Relaxed structures: Ba2CN2I2

In Ba2CN2I2, every Ba atom was replaced by Ca or Sr. Each began in the structure of Ba2CN2I2, and the atoms and the lattice relaxed within its symmetry.

Ba2CN2I2 (C2/m), relaxed in PBEsol (Quantum ESPRESSO):
{"group": "C2/m", "cell": {"a": 10.763, "b": 4.758, "c": 7.919, "beta": 95.46}, "sites": [["Ba", "4i", 0.1745, 0.5, 0.8056], ["C", "2a", 0, 0, 0], ["I", "4i", 0.1334, 0.5, 0.3466], ["N", "4i", 0.1089, 0, 0.9603]]}

Ba2CN2I2 (C2/m), relaxed in vdW-DF-C09 (SIESTA):
{"group": "C2/m", "cell": {"a": 10.859, "b": 4.746, "c": 7.815, "beta": 95.08}, "sites": [["Ba", "4i", 0.1724, 0.5, 0.8059], ["C", "2a", 0, 0, 0], ["I", "4i", 0.1329, 0.5, 0.3446], ["N", "4i", 0.1108, 0, 0.9608]]}

Ca2CN2I2 (C2/m), relaxed in PBEsol (Quantum ESPRESSO):
{"group": "C2/m", "cell": {"a": 9.256, "b": 4.071, "c": 9.405, "beta": 95.88}, "sites": [["C", "2a", 0, 0, 0], ["Ca", "4i", 0.1905, 0.5, 0.8391], ["I", "4i", 0.1265, 0.5, 0.3221], ["N", "4i", 0.1234, 0, 0.9611]]}

Ca2CN2I2 (C2/m), relaxed in vdW-DF-C09 (SIESTA):
{"group": "C2/m", "cell": {"a": 9.295, "b": 4.078, "c": 9.083, "beta": 96.11}, "sites": [["C", "2a", 0, 0, 0], ["Ca", "4i", 0.1898, 0.5, 0.8324], ["I", "4i", 0.1268, 0.5, 0.3333], ["N", "4i", 0.1252, 0, 0.9588]]}

Sr2CN2I2 (C2/m), relaxed in r2SCAN (VASP):
{"group": "C2/m", "cell": {"a": 9.742, "b": 4.376, "c": 9.668, "beta": 95.41}, "sites": [["C", "2a", 0, 0, 0], ["I", "4i", 0.13, 0.5, 0.3287], ["N", "4i", 0.1181, 0, 0.9639], ["Sr", "4i", 0.1856, 0.5, 0.8324]]}

Sr2CN2I2 (C2/m), relaxed in PBEsol (Quantum ESPRESSO):
{"group": "C2/m", "cell": {"a": 9.797, "b": 4.329, "c": 9.042, "beta": 95.79}, "sites": [["C", "2a", 0, 0, 0], ["I", "4i", 0.1295, 0.5, 0.3379], ["N", "4i", 0.118, 0, 0.9623], ["Sr", "4i", 0.1846, 0.5, 0.8248]]}

Sr2CN2I2 (C2/m), held on the lattice of Ba2CN2I2, relaxed in r2SCAN (VASP):
{"group": "C2/m", "cell": {"a": 10.83, "b": 4.821, "c": 8.105, "beta": 95.25}, "sites": [["C", "2a", 0, 0, 0], ["I", "4i", 0.1331, 0.5, 0.3241], ["N", "4i", 0.1083, 0, 0.9619], ["Sr", "4i", 0.1783, 0.5, 0.8271]]}

Sr2CN2I2 (C2/m), held on the lattice of Ba2CN2I2, relaxed in PBEsol (Quantum ESPRESSO):
{"group": "C2/m", "cell": {"a": 10.763, "b": 4.759, "c": 7.913, "beta": 95.47}, "sites": [["C", "2a", 0, 0, 0], ["I", "4i", 0.1329, 0.5, 0.3282], ["N", "4i", 0.1095, 0, 0.9616], ["Sr", "4i", 0.1791, 0.5, 0.8239]]}

Sr2CN2I2 (C2/m), held on the lattice of Ba2CN2I2, relaxed in vdW-DF-C09 (SIESTA):
{"group": "C2/m", "cell": {"a": 10.857, "b": 4.744, "c": 7.823, "beta": 95.07}, "sites": [["C", "2a", 0, 0, 0], ["I", "4i", 0.1321, 0.5, 0.3346], ["N", "4i", 0.1113, 0, 0.9604], ["Sr", "4i", 0.1776, 0.5, 0.8182]]}
